Relaxed structures from a DFT study of NH2 adsorbed on Rh(111) precovered with 1.9 (Cp) per nm²

They can include metastable forms and reference structures, such as a clean host or a free molecule. Learned potentials proposed many of the starting structures, and made any amorphous part.

A slab (C15H17NRh100), relaxed in rev-vdW-DF2 with the first 50 atoms held:
133
Lattice="13.4753 0 0 -6.7377 11.67 0 0 0 22.5" pbc="T T F"
Rh 0 1.556 6
Rh 2.695 1.556 6
Rh 5.39 1.556 6
Rh 8.085 1.556 6
Rh 10.78 1.556 6
Rh -1.347 3.89 6
Rh 1.348 3.89 6
Rh 4.043 3.89 6
Rh 6.738 3.89 6
Rh 9.433 3.89 6
Rh -2.695 6.224 6
Rh 0 6.224 6
Rh 2.695 6.224 6
Rh 5.39 6.224 6
Rh 8.085 6.224 6
Rh -4.043 8.558 6
Rh -1.347 8.558 6
Rh 1.348 8.558 6
Rh 4.043 8.558 6
Rh 6.738 8.558 6
Rh -5.39 10.892 6
Rh -2.695 10.892 6
Rh 0 10.892 6
Rh 2.695 10.892 6
Rh 5.39 10.892 6
Rh 1.348 0.778 8.2
Rh 4.043 0.778 8.2
Rh 6.738 0.778 8.2
Rh 9.433 0.778 8.2
Rh 12.128 0.778 8.2
Rh 0 3.112 8.2
Rh 2.695 3.112 8.2
Rh 5.39 3.112 8.2
Rh 8.085 3.112 8.2
Rh 10.78 3.112 8.2
Rh -1.347 5.446 8.2
Rh 1.348 5.446 8.2
Rh 4.043 5.446 8.2
Rh 6.738 5.446 8.2
Rh 9.433 5.446 8.2
Rh -2.695 7.78 8.2
Rh 0 7.78 8.2
Rh 2.695 7.78 8.2
Rh 5.39 7.78 8.2
Rh 8.085 7.78 8.2
Rh -4.043 10.114 8.2
Rh -1.347 10.114 8.2
Rh 1.348 10.114 8.2
Rh 4.043 10.114 8.2
Rh 6.738 10.114 8.2
Rh 10.772 0.001 10.348
Rh 0.006 0.012 10.358
Rh 2.703 0.004 10.381
Rh -1.338 2.338 10.358
Rh 1.351 2.334 10.371
Rh 4.033 2.32 10.371
Rh 6.736 2.344 10.372
Rh 9.432 2.349 10.374
Rh 0.014 4.672 10.376
Rh 2.685 4.662 10.379
Rh 5.396 4.653 10.368
Rh 8.087 4.665 10.371
Rh 10.777 4.661 10.381
Rh -1.355 7.01 10.381
Rh 1.348 7.01 10.363
Rh 4.042 7.001 10.363
Rh 6.744 6.998 10.372
Rh 9.425 6.995 10.363
Rh -2.69 9.322 10.379
Rh 0.004 9.334 10.375
Rh 2.703 9.325 10.396
Rh 5.392 9.333 10.358
Rh 8.071 9.332 10.387
Rh -1.335 11.66 10.369
Rh 1.334 11.668 10.38
Rh 5.387 1.548 12.508
Rh 8.087 1.541 12.507
Rh 10.79 1.558 12.514
Rh -1.36 3.898 12.507
Rh 4.053 3.888 12.502
Rh -2.687 6.236 12.512
Rh 0.003 6.21 12.511
Rh 2.69 6.233 12.524
Rh 5.357 6.186 12.476
Rh -4.069 8.55 12.526
Rh -5.392 10.871 12.512
Rh -2.71 10.894 12.506
Rh 2.724 10.921 12.51
Rh 5.382 10.952 12.498
Rh -0.011 1.552 12.603
Rh 8.082 6.232 12.597
Rh 1.375 8.55 12.589
Rh 4.066 8.569 12.636
Rh 6.725 8.58 12.624
Rh 2.699 1.539 12.701
Rh 1.346 3.909 12.707
Rh 6.721 3.878 12.706
Rh 9.448 3.891 12.699
Rh -1.358 8.546 12.704
Rh 0.009 10.906 12.7
N 5.402 8.529 14.217
C 0.479 1.831 14.642
C 8.067 5.671 14.639
C 0.903 8.845 14.633
C 1.84 1.253 14.702
C 2.802 2.321 14.732
C 0.657 3.296 14.704
C 7.366 3.401 14.731
C 8.845 3.426 14.732
C 2.062 3.601 14.735
C 6.901 4.762 14.702
C 9.261 4.801 14.699
C -0.449 8.252 14.695
C -1.428 9.305 14.736
C 0.706 10.31 14.694
C -0.703 10.594 14.734
H 5.4 7.692 14.807
H 5.398 9.365 14.81
H 2.028 0.244 15.072
H 3.812 2.234 15.138
H 6.8 2.563 15.141
H 9.442 2.607 15.136
H -0.123 3.963 15.075
H 2.488 4.521 15.138
H 5.928 5.079 15.083
H 10.225 5.16 15.064
H -0.623 7.239 15.062
H -2.433 9.202 15.148
H 1.481 10.985 15.063
H -1.141 11.506 15.143
H -0.343 1.355 15.188
H 8.058 6.622 15.184
H 1.732 8.38 15.178

A slab (C15H17NRh100), relaxed in rev-vdW-DF2 with the first 50 atoms held:
133
Lattice="13.4753 0 0 -6.7377 11.67 0 0 0 22.5" pbc="T T F"
Rh 0 1.556 6
Rh 2.695 1.556 6
Rh 5.39 1.556 6
Rh 8.085 1.556 6
Rh 10.78 1.556 6
Rh -1.347 3.89 6
Rh 1.348 3.89 6
Rh 4.043 3.89 6
Rh 6.738 3.89 6
Rh 9.433 3.89 6
Rh -2.695 6.224 6
Rh 0 6.224 6
Rh 2.695 6.224 6
Rh 5.39 6.224 6
Rh 8.085 6.224 6
Rh -4.043 8.558 6
Rh -1.347 8.558 6
Rh 1.348 8.558 6
Rh 4.043 8.558 6
Rh 6.738 8.558 6
Rh -5.39 10.892 6
Rh -2.695 10.892 6
Rh 0 10.892 6
Rh 2.695 10.892 6
Rh 5.39 10.892 6
Rh 1.348 0.778 8.2
Rh 4.043 0.778 8.2
Rh 6.738 0.778 8.2
Rh 9.433 0.778 8.2
Rh 12.128 0.778 8.2
Rh 0 3.112 8.2
Rh 2.695 3.112 8.2
Rh 5.39 3.112 8.2
Rh 8.085 3.112 8.2
Rh 10.78 3.112 8.2
Rh -1.347 5.446 8.2
Rh 1.348 5.446 8.2
Rh 4.043 5.446 8.2
Rh 6.738 5.446 8.2
Rh 9.433 5.446 8.2
Rh -2.695 7.78 8.2
Rh 0 7.78 8.2
Rh 2.695 7.78 8.2
Rh 5.39 7.78 8.2
Rh 8.085 7.78 8.2
Rh -4.043 10.114 8.2
Rh -1.347 10.114 8.2
Rh 1.348 10.114 8.2
Rh 4.043 10.114 8.2
Rh 6.738 10.114 8.2
Rh 5.387 4.657 10.35
Rh -1.347 11.665 10.341
Rh 0 0.017 10.356
Rh 2.693 0.006 10.372
Rh 8.089 0.006 10.371
Rh 10.781 0.025 10.368
Rh -1.349 2.339 10.392
Rh 1.346 2.334 10.375
Rh 4.028 2.325 10.369
Rh 6.751 2.32 10.368
Rh 9.437 2.336 10.375
Rh -2.692 4.671 10.396
Rh 0 4.665 10.393
Rh 2.673 4.659 10.376
Rh 8.101 4.661 10.361
Rh -4.025 6.988 10.374
Rh -1.347 6.999 10.377
Rh 1.338 6.994 10.364
Rh 4.034 7.003 10.361
Rh 6.745 7.004 10.361
Rh -2.691 9.323 10.374
Rh -0.003 9.329 10.378
Rh 2.707 9.335 10.388
Rh 5.392 9.342 10.356
Rh 8.077 9.331 10.393
Rh 5.389 1.535 12.506
Rh -1.349 3.895 12.495
Rh 4.066 3.902 12.501
Rh 6.708 3.898 12.503
Rh 2.699 6.236 12.526
Rh 5.387 6.173 12.489
Rh 8.069 6.217 12.518
Rh -4.086 8.565 12.512
Rh 1.392 8.573 12.515
Rh -5.389 10.87 12.51
Rh -2.682 10.901 12.51
Rh -0.016 10.902 12.513
Rh 2.695 10.873 12.507
Rh 5.397 10.936 12.495
Rh 0.009 1.54 12.605
Rh 9.403 3.901 12.604
Rh 0.018 6.247 12.601
Rh 4.059 8.567 12.637
Rh 6.72 8.564 12.634
Rh 2.717 1.534 12.689
Rh 8.051 1.546 12.691
Rh 10.774 1.554 12.708
Rh 1.361 3.901 12.706
Rh -2.706 6.233 12.707
Rh -1.339 8.592 12.687
N 5.391 8.516 14.214
C 0.54 1.8 14.642
C 9.36 3.317 14.64
C -0.47 6.58 14.638
C 8.629 1.057 14.725
C 10.106 1.061 14.73
C 1.901 1.225 14.693
C 2.864 2.292 14.719
C 8.184 2.424 14.692
C 10.543 2.43 14.701
C 0.721 3.267 14.702
C 2.126 3.571 14.725
C -1.831 6.002 14.699
C -2.799 7.066 14.727
C -0.655 8.046 14.689
C -2.06 8.345 14.721
H 5.39 7.67 14.792
H 5.398 9.343 14.819
H 0.126 8.718 15.05
H 2.094 0.214 15.057
H 8.045 0.223 15.117
H 10.686 0.235 15.145
H 3.88 2.201 15.107
H 7.211 2.762 15.051
H 11.5 2.763 15.102
H -0.043 3.931 15.103
H 2.557 4.489 15.13
H -2.022 5.008 15.102
H -3.807 6.979 15.134
H -2.49 9.27 15.108
H -0.263 1.321 15.214
H 9.342 4.254 15.209
H 0.348 6.128 15.211

A slab (C15H17NRh100), relaxed in rev-vdW-DF2 with the first 50 atoms held:
133
Lattice="13.4753 0 0 -6.7377 11.67 0 0 0 22.5" pbc="T T F"
Rh 0 1.556 6
Rh 2.695 1.556 6
Rh 5.39 1.556 6
Rh 8.085 1.556 6
Rh 10.78 1.556 6
Rh -1.347 3.89 6
Rh 1.348 3.89 6
Rh 4.043 3.89 6
Rh 6.738 3.89 6
Rh 9.433 3.89 6
Rh -2.695 6.224 6
Rh 0 6.224 6
Rh 2.695 6.224 6
Rh 5.39 6.224 6
Rh 8.085 6.224 6
Rh -4.043 8.558 6
Rh -1.347 8.558 6
Rh 1.348 8.558 6
Rh 4.043 8.558 6
Rh 6.738 8.558 6
Rh -5.39 10.892 6
Rh -2.695 10.892 6
Rh 0 10.892 6
Rh 2.695 10.892 6
Rh 5.39 10.892 6
Rh 1.348 0.778 8.2
Rh 4.043 0.778 8.2
Rh 6.738 0.778 8.2
Rh 9.433 0.778 8.2
Rh 12.128 0.778 8.2
Rh 0 3.112 8.2
Rh 2.695 3.112 8.2
Rh 5.39 3.112 8.2
Rh 8.085 3.112 8.2
Rh 10.78 3.112 8.2
Rh -1.347 5.446 8.2
Rh 1.348 5.446 8.2
Rh 4.043 5.446 8.2
Rh 6.738 5.446 8.2
Rh 9.433 5.446 8.2
Rh -2.695 7.78 8.2
Rh 0 7.78 8.2
Rh 2.695 7.78 8.2
Rh 5.39 7.78 8.2
Rh 8.085 7.78 8.2
Rh -4.043 10.114 8.2
Rh -1.347 10.114 8.2
Rh 1.348 10.114 8.2
Rh 4.043 10.114 8.2
Rh 6.738 10.114 8.2
Rh -2.691 4.665 10.349
Rh 5.39 0.003 10.369
Rh 10.785 0.004 10.375
Rh 1.34 2.318 10.373
Rh 4.055 2.331 10.375
Rh 6.727 2.339 10.379
Rh 9.437 2.322 10.381
Rh 12.131 2.321 10.378
Rh -0.002 4.67 10.358
Rh 2.698 4.669 10.357
Rh 5.387 4.681 10.369
Rh 8.082 4.675 10.372
Rh -1.332 7.005 10.384
Rh 1.352 7.001 10.356
Rh 4.045 6.991 10.41
Rh 6.734 6.999 10.376
Rh 9.427 6.994 10.38
Rh -2.698 9.335 10.365
Rh 2.707 9.34 10.351
Rh 5.396 9.327 10.378
Rh 8.078 9.331 10.363
Rh -0.003 9.353 10.368
Rh -4.038 11.66 10.361
Rh 1.333 11.668 10.37
Rh 6.73 11.668 10.375
Rh 2.683 1.569 12.504
Rh 8.097 1.581 12.505
Rh -1.349 3.921 12.517
Rh 1.355 3.854 12.482
Rh 4.032 3.896 12.52
Rh 6.732 3.884 12.505
Rh 9.442 3.901 12.509
Rh -2.668 6.214 12.524
Rh -1.345 8.537 12.511
Rh -4.019 8.568 12.509
Rh 1.355 8.613 12.494
Rh 4.014 8.578 12.512
Rh -5.372 10.874 12.511
Rh 2.679 10.882 12.511
Rh 0.013 6.24 12.635
Rh 2.661 6.232 12.627
Rh 6.748 8.57 12.597
Rh -2.712 10.885 12.601
Rh 5.381 10.888 12.586
Rh 0.023 1.56 12.702
Rh 5.379 1.579 12.708
Rh 10.762 1.579 12.704
Rh 5.363 6.225 12.698
Rh 8.109 6.218 12.692
Rh -0.002 10.891 12.704
N 1.34 6.198 14.223
C 6.772 7.985 14.633
C -2.246 11.183 14.638
C 5.352 11.455 14.631
C -0.185 0.643 14.694
C 10.933 0.704 14.696
C 4.687 0.978 14.7
C 6.095 1.265 14.739
C -0.59 2.022 14.729
C 11.407 2.059 14.729
C 5.999 5.739 14.729
C 7.476 5.718 14.723
C 5.578 7.114 14.696
C 7.939 7.079 14.692
C -0.893 10.591 14.701
C 0.082 11.646 14.739
H 1.341 5.36 14.813
H 1.333 7.032 14.818
H 0.777 0.278 15.059
H 9.963 0.386 15.079
H 3.913 1.654 15.069
H 6.533 2.177 15.148
H 0.01 2.831 15.146
H 10.847 2.903 15.135
H 5.402 4.921 15.134
H 8.051 4.879 15.117
H 8.912 7.402 15.067
H 4.614 7.466 15.068
H -0.718 9.578 15.067
H 6.797 8.923 15.2
H 5.318 10.511 15.185
H -3.072 10.715 15.187
H 1.082 11.538 15.158

A slab (C15H17NRh100), relaxed in rev-vdW-DF2 with the first 50 atoms held:
133
Lattice="13.4753 0 0 -6.7377 11.67 0 0 0 22.5" pbc="T T F"
Rh 0 1.556 6
Rh 2.695 1.556 6
Rh 5.39 1.556 6
Rh 8.085 1.556 6
Rh 10.78 1.556 6
Rh -1.347 3.89 6
Rh 1.348 3.89 6
Rh 4.043 3.89 6
Rh 6.738 3.89 6
Rh 9.433 3.89 6
Rh -2.695 6.224 6
Rh 0 6.224 6
Rh 2.695 6.224 6
Rh 5.39 6.224 6
Rh 8.085 6.224 6
Rh -4.043 8.558 6
Rh -1.347 8.558 6
Rh 1.348 8.558 6
Rh 4.043 8.558 6
Rh 6.738 8.558 6
Rh -5.39 10.892 6
Rh -2.695 10.892 6
Rh 0 10.892 6
Rh 2.695 10.892 6
Rh 5.39 10.892 6
Rh 1.348 0.778 8.2
Rh 4.043 0.778 8.2
Rh 6.738 0.778 8.2
Rh 9.433 0.778 8.2
Rh 12.128 0.778 8.2
Rh 0 3.112 8.2
Rh 2.695 3.112 8.2
Rh 5.39 3.112 8.2
Rh 8.085 3.112 8.2
Rh 10.78 3.112 8.2
Rh -1.347 5.446 8.2
Rh 1.348 5.446 8.2
Rh 4.043 5.446 8.2
Rh 6.738 5.446 8.2
Rh 9.433 5.446 8.2
Rh -2.695 7.78 8.2
Rh 0 7.78 8.2
Rh 2.695 7.78 8.2
Rh 5.39 7.78 8.2
Rh 8.085 7.78 8.2
Rh -4.043 10.114 8.2
Rh -1.347 10.114 8.2
Rh 1.348 10.114 8.2
Rh 4.043 10.114 8.2
Rh 6.738 10.114 8.2
Rh 0.001 0.005 10.339
Rh 2.695 0.012 10.376
Rh 5.392 0.006 10.364
Rh 8.09 0 10.374
Rh 10.77 0.009 10.365
Rh 1.357 2.333 10.367
Rh 4.044 2.332 10.374
Rh 6.744 2.315 10.398
Rh 9.434 2.326 10.381
Rh 12.115 2.341 10.383
Rh -2.697 4.683 10.372
Rh 0.005 4.678 10.378
Rh 2.707 4.66 10.367
Rh 5.378 4.654 10.365
Rh 8.083 4.658 10.353
Rh -4.032 6.997 10.372
Rh -1.345 7.001 10.37
Rh 1.341 6.995 10.379
Rh 4.039 7.008 10.359
Rh 6.739 7.004 10.358
Rh -2.693 9.337 10.37
Rh 0.003 9.337 10.373
Rh 2.702 9.329 10.392
Rh 5.389 9.337 10.353
Rh 8.08 9.328 10.389
Rh 0.001 1.554 12.511
Rh -1.338 3.88 12.502
Rh 1.338 3.905 12.5
Rh 6.752 3.915 12.503
Rh 9.415 3.926 12.513
Rh 2.705 6.229 12.518
Rh 5.391 6.19 12.487
Rh 8.075 6.219 12.52
Rh -4.091 8.566 12.515
Rh 1.386 8.565 12.515
Rh -5.403 10.896 12.524
Rh -2.706 10.869 12.511
Rh -0.024 10.883 12.515
Rh 5.42 10.937 12.483
Rh 5.381 1.545 12.6
Rh -1.346 8.582 12.596
Rh 4.063 8.566 12.626
Rh 6.721 8.571 12.636
Rh 2.697 10.888 12.572
Rh 2.673 1.541 12.699
Rh 8.075 1.558 12.703
Rh 10.803 1.576 12.705
Rh 4.044 3.904 12.696
Rh -2.713 6.232 12.697
Rh 0.013 6.23 12.703
N 5.387 8.536 14.216
C 4.875 1.85 14.637
C -1.327 8.04 14.633
C 2.751 11.414 14.623
C 8.289 0.597 14.689
C 10.643 0.663 14.69
C 3.514 1.272 14.698
C 8.685 1.977 14.736
C 10.164 2.017 14.732
C 2.55 2.339 14.723
C 4.693 3.318 14.694
C 3.288 3.618 14.721
C -2.11 5.8 14.731
C -0.631 5.77 14.734
C -0.163 7.13 14.698
C -2.523 7.176 14.69
H 5.4 7.691 14.797
H 5.405 9.364 14.819
H 7.334 0.209 15.044
H 3.322 0.266 15.075
H 11.624 0.357 15.059
H 1.537 2.247 15.118
H 5.468 3.988 15.072
H 2.861 4.541 15.117
H -0.067 4.932 15.145
H -3.488 7.536 15.051
H 0.81 7.454 15.072
H 5.674 1.39 15.228
H 8.083 2.781 15.163
H 10.73 2.845 15.159
H -2.715 4.998 15.155
H -1.312 8.991 15.178
H 2.772 10.454 15.152

A slab (C15H15Rh100), relaxed in rev-vdW-DF2 with the first 50 atoms held:
130
Lattice="13.4753 0 0 -6.7377 11.67 0 0 0 22.5" pbc="T T F"
Rh 0 1.556 6
Rh 2.695 1.556 6
Rh 5.39 1.556 6
Rh 8.085 1.556 6
Rh 10.78 1.556 6
Rh -1.347 3.89 6
Rh 1.348 3.89 6
Rh 4.043 3.89 6
Rh 6.738 3.89 6
Rh 9.433 3.89 6
Rh -2.695 6.224 6
Rh 0 6.224 6
Rh 2.695 6.224 6
Rh 5.39 6.224 6
Rh 8.085 6.224 6
Rh -4.043 8.558 6
Rh -1.347 8.558 6
Rh 1.348 8.558 6
Rh 4.043 8.558 6
Rh 6.738 8.558 6
Rh -5.39 10.892 6
Rh -2.695 10.892 6
Rh 0 10.892 6
Rh 2.695 10.892 6
Rh 5.39 10.892 6
Rh 1.348 0.778 8.2
Rh 4.043 0.778 8.2
Rh 6.738 0.778 8.2
Rh 9.433 0.778 8.2
Rh 12.128 0.778 8.2
Rh 0 3.112 8.2
Rh 2.695 3.112 8.2
Rh 5.39 3.112 8.2
Rh 8.085 3.112 8.2
Rh 10.78 3.112 8.2
Rh -1.347 5.446 8.2
Rh 1.348 5.446 8.2
Rh 4.043 5.446 8.2
Rh 6.738 5.446 8.2
Rh 9.433 5.446 8.2
Rh -2.695 7.78 8.2
Rh 0 7.78 8.2
Rh 2.695 7.78 8.2
Rh 5.39 7.78 8.2
Rh 8.085 7.78 8.2
Rh -4.043 10.114 8.2
Rh -1.347 10.114 8.2
Rh 1.348 10.114 8.2
Rh 4.043 10.114 8.2
Rh 6.738 10.114 8.2
Rh 0.004 0.011 10.365
Rh 2.705 0.01 10.383
Rh 8.071 0.004 10.382
Rh 10.774 0.001 10.355
Rh -1.339 2.335 10.361
Rh 1.35 2.334 10.373
Rh 4.033 2.326 10.374
Rh 6.735 2.345 10.373
Rh 9.433 2.348 10.377
Rh 0.013 4.67 10.377
Rh 2.683 4.662 10.378
Rh 5.395 4.652 10.38
Rh 8.087 4.666 10.372
Rh 10.777 4.659 10.382
Rh -1.356 7.01 10.382
Rh 1.343 7.008 10.362
Rh 4.044 6.994 10.357
Rh 6.746 6.993 10.363
Rh 9.43 6.994 10.362
Rh -5.383 9.341 10.357
Rh -2.681 9.327 10.374
Rh -0.002 9.337 10.372
Rh 2.685 9.333 10.364
Rh 5.391 9.335 10.358
Rh -1.335 11.665 10.372
Rh 8.087 1.544 12.509
Rh 10.793 1.545 12.516
Rh 5.388 1.556 12.51
Rh -1.361 3.893 12.509
Rh 4.052 3.901 12.508
Rh -2.687 6.234 12.513
Rh 0.003 6.21 12.511
Rh 2.698 6.243 12.52
Rh 5.363 6.246 12.51
Rh -4.058 8.553 12.52
Rh 4.051 8.557 12.523
Rh 6.734 8.566 12.524
Rh -5.397 10.856 12.512
Rh -2.71 10.895 12.507
Rh 2.726 10.909 12.511
Rh 5.383 10.884 12.526
Rh -0.016 1.54 12.601
Rh 8.079 6.246 12.601
Rh 1.366 8.554 12.596
Rh 2.7 1.54 12.699
Rh 1.343 3.905 12.705
Rh 6.72 3.892 12.701
Rh 9.446 3.89 12.7
Rh -1.358 8.546 12.705
Rh 0.01 10.907 12.7
C 0.476 1.817 14.64
C 8.077 5.679 14.64
C 0.884 8.839 14.637
C 1.838 1.244 14.7
C 2.796 2.315 14.733
C 0.648 3.283 14.702
C 7.347 3.421 14.733
C 8.825 3.426 14.734
C 2.052 3.592 14.736
C 6.9 4.787 14.701
C 9.26 4.795 14.701
C -0.474 8.257 14.701
C -1.442 9.319 14.738
C 0.699 10.305 14.698
C -0.707 10.601 14.736
H 2.028 0.235 15.07
H 3.805 2.231 15.14
H 6.77 2.589 15.141
H 9.412 2.599 15.137
H -0.135 3.947 15.072
H 2.474 4.513 15.142
H 5.931 5.127 15.072
H 10.227 5.141 15.071
H -0.658 7.247 15.072
H -2.451 9.225 15.143
H 1.48 10.973 15.068
H -1.137 11.517 15.143
H -0.345 1.335 15.183
H 8.071 6.631 15.184
H 1.71 8.368 15.182
